Relaxed structures from a DFT study of B on Ga's site in GaN (P63mc)

They can include metastable forms and reference structures, such as a clean host or a free molecule. Learned potentials proposed many of the starting structures, and made any amorphous part.

A periodic cell (BGa77N78), relaxed in HSE06:
156
Lattice="11.1438 -2.7574 5.1846 -1.592 -8.2721 10.3692 6.3679 -5.5148 -10.3692" pbc="T T T"
N 7.977 -6.443 -8.465
Ga 6.376 -7.348 -7.795
N 9.553 -7.351 -5.831
N 12.73 -7.353 -5.838
N 6.366 -7.343 -5.833
N 4.756 -4.577 -5.801
Ga 6.369 -9.185 -5.194
Ga 4.771 -6.421 -5.186
Ga 7.959 -6.432 -5.188
Ga 11.146 -6.432 -5.184
N 6.363 -9.176 -3.236
N 9.55 -9.192 -3.234
N 12.725 -9.201 -3.23
N 15.919 -9.188 -3.228
N 4.757 -6.38 -3.228
N 7.957 -6.432 -3.233
N 11.146 -6.432 -3.224
N 6.37 -3.678 -3.235
N 3.185 -3.406 -3.141
Ga 4.791 -10.129 -2.597
Ga 7.954 -10.104 -2.594
Ga 11.13 -10.131 -2.594
Ga 14.325 -10.114 -2.593
Ga 9.551 -7.353 -2.594
Ga 12.739 -7.355 -2.581
Ga 6.353 -7.33 -2.594
Ga 15.91 -7.348 -2.582
Ga 7.959 -4.593 -2.591
Ga 4.75 -4.519 -2.59
N 3.186 -1.836 -0.914
N 6.373 -12.868 -0.641
N 4.78 -10.115 -0.642
N 7.959 -10.103 -0.639
N 11.148 -10.107 -0.637
N 14.329 -10.111 -0.637
N 3.184 -7.351 -0.639
N 9.556 -7.35 -0.639
N 6.364 -7.347 -0.638
N 12.755 -7.338 -0.616
N 4.781 -4.588 -0.641
N 7.972 -4.594 -0.635
N 11.171 -4.587 -0.615
Ga 3.187 -3.637 -0.073
Ga 1.627 -0.937 -0.073
Ga 4.779 -11.953 0.001
Ga 14.33 -11.951 -0.001
Ga 7.96 -11.942 -0.003
Ga 11.143 -11.95 -0.005
Ga 3.187 -9.192 -0.007
Ga 6.365 -9.188 0.002
Ga 9.554 -9.189 0
Ga 12.743 -9.182 0.003
Ga 4.77 -6.426 -0.001
Ga 7.962 -6.433 0
Ga 11.147 -6.433 0.003
Ga 6.377 -3.678 -0.001
Ga 14.327 -6.378 0.052
N 9.542 -14.711 1.901
N 7.961 -11.944 1.95
N 3.183 -9.193 1.946
N 3.19 -3.656 1.904
N 4.772 -11.949 1.961
N 11.153 -11.936 1.951
N 14.34 -11.949 1.955
N 6.363 -9.19 1.96
N 9.554 -9.188 1.955
N 12.758 -9.141 1.959
N 1.588 -6.436 1.961
N 4.768 -6.433 1.957
N 7.964 -6.433 1.956
N 11.146 -6.435 1.954
N 6.389 -3.681 1.952
N 9.612 -3.686 1.961
Ga 6.371 -12.876 2.572
Ga 9.555 -12.87 2.569
Ga 12.742 -12.867 2.587
Ga 4.767 -10.108 2.605
Ga 7.959 -10.107 2.595
Ga 11.158 -10.087 2.59
Ga 14.332 -10.099 2.592
Ga 3.179 -7.363 2.604
Ga 9.557 -7.35 2.595
Ga 6.366 -7.348 2.594
Ga 12.766 -7.279 2.597
Ga 1.601 -4.587 2.572
Ga 4.777 -4.588 2.574
Ga 7.991 -4.594 2.593
Ga 11.227 -4.61 2.597
Ga 3.189 -1.834 2.583
Ga 6.364 -1.836 2.571
N 14.33 -15.626 4.545
N 6.366 -12.87 4.533
N 9.552 -12.871 4.53
N 12.737 -12.868 4.542
N 1.591 -10.111 4.509
N 11.145 -10.104 4.545
N 6.364 -7.353 4.549
N 12.738 -7.347 4.547
N 1.595 -4.592 4.532
N 4.771 -4.6 4.537
N 7.965 -4.594 4.548
N 11.15 -4.599 4.545
N 4.75 -10.103 4.57
N 7.951 -10.109 4.553
N 3.176 -7.377 4.569
N 9.55 -7.354 4.55
Ga 12.733 -14.71 5.175
Ga 7.96 -11.953 5.179
Ga 4.776 -11.95 5.183
Ga 11.142 -11.946 5.173
Ga 3.134 -9.219 5.236
Ga 6.351 -9.192 5.19
Ga 9.548 -9.193 5.189
Ga 12.738 -9.187 5.186
Ga 1.59 -6.43 5.181
Ga 4.765 -6.443 5.185
Ga 7.956 -6.435 5.186
Ga 11.142 -6.435 5.185
Ga 3.184 -3.676 5.18
Ga 6.365 -3.678 5.178
Ga 9.56 -3.675 5.184
N 12.73 -14.712 7.129
N 7.961 -11.953 7.138
N 11.14 -11.947 7.127
N 6.309 -9.202 7.145
N 9.536 -9.198 7.146
N 4.737 -6.475 7.142
N 1.587 -6.426 7.134
N 7.947 -6.442 7.142
N 11.138 -6.436 7.138
N 0.235 -9.325 7.228
N 2.948 -9.324 7.228
Ga 9.56 -12.862 7.789
Ga 12.732 -12.87 7.757
B 1.593 -10.107 7.778
Ga 4.694 -10.125 7.779
Ga 7.93 -10.113 7.776
Ga 11.137 -10.119 7.788
Ga 0.051 -7.412 7.779
Ga 3.128 -7.41 7.777
Ga 6.35 -7.362 7.778
Ga 9.546 -7.357 7.779
N 4.772 -10.114 9.727
N 7.957 -10.112 9.731
N 3.18 -7.351 9.726
N 6.368 -7.353 9.732
N 9.555 -7.36 9.735
N 11.148 -10.134 9.753
Ga 3.153 -9.207 10.294
Ga 11.193 -11.975 10.422
Ga 7.977 -11.949 10.374
Ga 6.363 -9.193 10.364
Ga 9.557 -9.204 10.371
N 6.378 -9.195 12.32
N 9.587 -9.232 12.327
Ga 7.975 -10.118 12.962

A periodic cell (BGa77N78, charge +1, net moment 1 μB), relaxed in HSE06:
156
Lattice="11.1438 -2.7574 5.1846 -1.592 -8.2721 10.3692 6.3679 -5.5148 -10.3692" pbc="T T T"
N 7.96 -6.423 -8.422
Ga 6.371 -7.352 -7.773
N 6.375 -7.353 -5.819
N 9.573 -7.349 -5.824
N 12.809 -7.34 -5.819
N 4.77 -4.599 -5.794
Ga 6.365 -9.196 -5.192
Ga 4.778 -6.443 -5.171
Ga 7.972 -6.446 -5.17
Ga 11.177 -6.432 -5.189
N 6.356 -9.202 -3.225
N 9.55 -9.193 -3.234
N 12.738 -9.191 -3.231
N 15.926 -9.181 -3.239
N 4.775 -6.437 -3.22
N 7.955 -6.444 -3.219
N 11.148 -6.436 -3.234
N 3.179 -3.668 -3.218
N 6.366 -3.676 -3.22
Ga 4.773 -10.14 -2.638
Ga 7.962 -10.108 -2.6
Ga 11.144 -10.109 -2.595
Ga 14.329 -10.111 -2.599
Ga 6.361 -7.363 -2.585
Ga 9.555 -7.355 -2.592
Ga 12.736 -7.353 -2.598
Ga 15.875 -7.379 -2.555
Ga 4.772 -4.595 -2.587
Ga 7.957 -4.601 -2.587
N 6.097 -12.712 -0.611
N 4.775 -10.423 -0.612
N 7.955 -10.11 -0.647
N 11.138 -10.11 -0.64
N 14.331 -10.111 -0.641
N 3.21 -7.421 -0.634
N 6.339 -7.417 -0.629
N 9.546 -7.358 -0.638
N 12.737 -7.353 -0.641
N 4.761 -4.597 -0.632
N 7.945 -4.613 -0.632
N 11.141 -4.597 -0.634
N 3.138 -1.787 -0.628
B 4.775 -11.95 -0.509
Ga 14.317 -11.951 -0.009
Ga 7.872 -11.923 -0.003
Ga 11.108 -11.947 -0.006
Ga 6.344 -9.275 -0.002
Ga 9.548 -9.193 0
Ga 12.735 -9.194 -0.002
Ga 7.943 -6.461 0
Ga 4.77 -6.447 0.003
Ga 11.14 -6.439 -0.002
Ga 14.319 -6.43 0.016
Ga 3.169 -3.657 0
Ga 6.358 -3.678 0.002
Ga 9.542 -3.685 -0.006
Ga 1.53 -0.86 -0.001
N 7.949 -11.951 1.945
N 11.139 -11.95 1.948
N 3.192 -9.199 1.945
N 6.361 -9.196 1.947
N 1.597 -6.436 1.948
N 9.558 -14.706 1.96
N 14.333 -11.96 1.958
N 9.547 -9.195 1.954
N 12.74 -9.198 1.956
N 4.776 -6.433 1.955
N 7.961 -6.43 1.955
N 11.145 -6.437 1.953
N 3.183 -3.673 1.953
N 6.37 -3.674 1.956
N 9.556 -3.667 1.96
N 4.777 -11.947 2.242
Ga 6.415 -12.894 2.631
Ga 9.553 -12.866 2.586
Ga 12.729 -12.866 2.582
Ga 4.777 -10.055 2.63
Ga 7.958 -10.111 2.597
Ga 11.143 -10.111 2.59
Ga 14.331 -10.12 2.595
Ga 3.185 -7.351 2.587
Ga 9.552 -7.354 2.591
Ga 12.736 -7.359 2.594
Ga 6.371 -7.346 2.587
Ga 1.594 -4.597 2.588
Ga 4.778 -4.593 2.59
Ga 7.962 -4.588 2.591
Ga 11.144 -4.602 2.585
Ga 3.19 -1.839 2.589
Ga 6.377 -1.839 2.594
N 9.558 -12.866 4.541
N 12.74 -12.869 4.535
N 1.593 -10.109 4.55
N 7.962 -10.11 4.548
N 11.15 -10.114 4.544
N 3.187 -7.35 4.545
N 12.743 -7.368 4.548
N 6.383 -7.335 4.544
N 9.557 -7.347 4.545
N 1.595 -4.594 4.547
N 4.794 -4.586 4.546
N 11.149 -4.599 4.538
N 8.009 -4.538 4.548
N 14.6 -15.471 4.572
N 6.378 -12.873 4.575
N 4.78 -10.096 4.575
Ga 12.822 -14.682 5.18
Ga 11.148 -11.95 5.182
Ga 14.349 -12.034 5.18
Ga 4.779 -11.946 5.199
Ga 7.972 -11.947 5.196
Ga 3.178 -9.183 5.198
Ga 6.381 -9.174 5.195
Ga 9.558 -9.188 5.181
Ga 12.754 -9.217 5.179
Ga 1.591 -6.433 5.176
Ga 4.781 -6.428 5.183
Ga 7.978 -6.404 5.178
Ga 11.152 -6.441 5.183
Ga 3.194 -3.675 5.18
Ga 6.389 -3.665 5.185
Ga 9.619 -3.619 5.18
N 12.749 -14.709 7.129
N 7.96 -11.954 7.146
N 11.15 -11.956 7.135
N 3.177 -9.188 7.148
N 6.365 -9.187 7.144
N 9.552 -9.192 7.136
N 1.576 -6.436 7.144
N 4.766 -6.434 7.141
N 7.957 -6.428 7.132
N 11.147 -6.428 7.136
Ga -0.026 -7.339 7.732
Ga 9.555 -12.87 7.778
Ga 12.739 -12.87 7.781
Ga 1.585 -10.101 7.786
Ga 4.772 -10.107 7.781
Ga 7.956 -10.112 7.769
Ga 11.148 -10.114 7.763
Ga 3.172 -7.351 7.781
Ga 6.363 -7.348 7.775
Ga 9.551 -7.348 7.763
N 4.757 -10.105 9.737
N 7.945 -10.118 9.722
N 11.148 -10.113 9.717
N 6.344 -7.351 9.734
N 3.109 -7.341 9.737
N 9.545 -7.348 9.717
Ga 9.546 -9.194 10.313
Ga 11.14 -11.947 10.364
Ga 3.164 -9.182 10.375
Ga 6.357 -9.192 10.363
N 11.138 -11.936 12.331
N 6.38 -9.195 12.329
N 9.549 -9.193 12.256
Ga 7.983 -10.098 12.916

A periodic cell (BGa77N78), relaxed in HSE06:
156
Lattice="11.1438 -2.7574 5.1846 -1.592 -8.2721 10.3692 6.3679 -5.5148 -10.3692" pbc="T T T"
N 7.957 -6.434 -8.417
Ga 6.372 -7.36 -7.774
N 4.793 -4.585 -5.871
N 6.373 -7.362 -5.819
N 9.569 -7.347 -5.823
N 12.796 -7.343 -5.815
Ga 6.358 -9.201 -5.17
Ga 9.555 -9.189 -5.185
Ga 4.782 -6.425 -5.202
Ga 7.964 -6.427 -5.202
Ga 11.173 -6.433 -5.187
N 6.346 -9.209 -3.206
N 9.548 -9.193 -3.231
N 12.738 -9.192 -3.228
N 15.928 -9.192 -3.23
N 4.776 -6.429 -3.241
N 7.954 -6.437 -3.239
N 11.149 -6.435 -3.23
N 3.186 -3.671 -3.24
N 6.367 -3.676 -3.237
Ga 15.955 -7.334 -2.664
Ga 7.957 -10.111 -2.59
Ga 11.143 -10.11 -2.592
Ga 14.333 -10.107 -2.592
Ga 6.361 -7.362 -2.596
Ga 9.551 -7.352 -2.599
Ga 12.745 -7.352 -2.595
Ga 4.774 -4.593 -2.595
Ga 7.956 -4.6 -2.592
Ga 4.773 -10.168 -2.54
N 7.958 -10.11 -0.64
N 11.14 -10.112 -0.638
N 14.331 -10.114 -0.635
N 3.207 -7.406 -0.636
N 6.346 -7.401 -0.637
N 9.548 -7.354 -0.642
N 12.739 -7.355 -0.639
N 4.766 -4.594 -0.638
N 7.952 -4.606 -0.633
N 11.139 -4.59 -0.631
N 3.15 -1.798 -0.635
N 6.133 -12.734 -0.549
N 4.775 -10.381 -0.549
B 4.776 -11.951 0.001
Ga 11.115 -11.952 -0.004
Ga 14.327 -11.955 0.011
Ga 7.878 -11.935 0.002
Ga 3.211 -9.267 0.003
Ga 6.338 -9.265 0.001
Ga 9.547 -9.193 -0.001
Ga 12.737 -9.196 -0.001
Ga 7.945 -6.455 -0.001
Ga 4.773 -6.444 0
Ga 11.143 -6.434 -0.003
Ga 14.338 -6.434 -0.017
Ga 3.172 -3.658 0
Ga 6.362 -3.677 0.002
Ga 9.545 -3.673 0.013
Ga 1.542 -0.86 0.003
N 4.777 -11.949 1.678
N 7.955 -11.946 1.95
N 6.369 -9.193 1.95
N 9.56 -14.708 1.958
N 11.14 -11.952 1.951
N 14.344 -11.967 1.976
N 3.182 -9.197 1.952
N 9.554 -9.19 1.953
N 12.743 -9.199 1.956
N 1.597 -6.438 1.951
N 4.775 -6.432 1.955
N 7.96 -6.429 1.956
N 11.147 -6.434 1.953
N 3.182 -3.673 1.956
N 6.37 -3.675 1.957
N 9.557 -3.654 1.978
Ga 6.335 -12.85 2.519
Ga 4.776 -10.147 2.518
Ga 9.545 -12.868 2.587
Ga 12.734 -12.869 2.593
Ga 7.962 -10.109 2.589
Ga 11.146 -10.113 2.59
Ga 14.338 -10.123 2.591
Ga 3.187 -7.359 2.592
Ga 6.367 -7.354 2.588
Ga 9.553 -7.351 2.591
Ga 12.741 -7.356 2.587
Ga 1.593 -4.601 2.597
Ga 4.777 -4.593 2.592
Ga 7.967 -4.586 2.596
Ga 11.145 -4.596 2.595
Ga 3.186 -1.832 2.59
Ga 6.382 -1.837 2.598
N 6.352 -12.861 4.496
N 9.553 -12.868 4.542
N 12.736 -12.868 4.543
N 1.585 -10.105 4.549
N 4.779 -10.125 4.495
N 7.963 -10.109 4.541
N 11.149 -10.113 4.545
N 12.744 -7.366 4.543
N 6.376 -7.339 4.544
N 9.556 -7.349 4.546
N 4.788 -4.587 4.549
N 11.148 -4.601 4.545
N 14.564 -15.492 4.637
N 3.184 -7.351 4.551
N 1.591 -4.599 4.557
N 7.999 -4.552 4.553
Ga 12.819 -14.691 5.189
Ga 7.951 -11.954 5.163
Ga 11.146 -11.952 5.183
Ga 4.778 -11.947 5.176
Ga 3.192 -9.198 5.168
Ga 6.364 -9.19 5.163
Ga 9.555 -9.19 5.182
Ga 12.754 -9.214 5.18
Ga 1.583 -6.441 5.199
Ga 4.778 -6.43 5.186
Ga 7.973 -6.411 5.182
Ga 11.152 -6.438 5.184
Ga 6.386 -3.667 5.188
Ga 9.608 -3.618 5.19
N 12.743 -14.702 7.138
N 7.952 -11.956 7.125
N 11.14 -11.95 7.137
N 3.185 -9.193 7.129
N 6.361 -9.191 7.124
N 9.549 -9.194 7.136
N 4.766 -6.436 7.144
N 7.957 -6.431 7.137
N 11.146 -6.439 7.139
N 1.565 -6.443 7.163
Ga 9.547 -12.866 7.777
Ga 12.732 -12.865 7.779
Ga 1.587 -10.1 7.774
Ga 4.774 -10.108 7.776
Ga 7.952 -10.115 7.763
Ga 11.145 -10.111 7.772
Ga 3.168 -7.356 7.778
Ga 6.364 -7.354 7.776
Ga 9.549 -7.353 7.772
Ga -0.05 -7.326 7.83
N 4.768 -10.106 9.735
N 7.95 -10.116 9.719
N 11.143 -10.11 9.724
N 6.354 -7.355 9.739
N 9.546 -7.354 9.725
N 3.125 -7.347 9.735
Ga 11.14 -11.939 10.383
Ga 3.17 -9.185 10.372
Ga 6.37 -9.196 10.382
Ga 9.545 -9.195 10.35
N 11.138 -11.925 12.347
N 6.392 -9.2 12.347
N 9.549 -9.194 12.286
Ga 8.007 -10.085 13.015
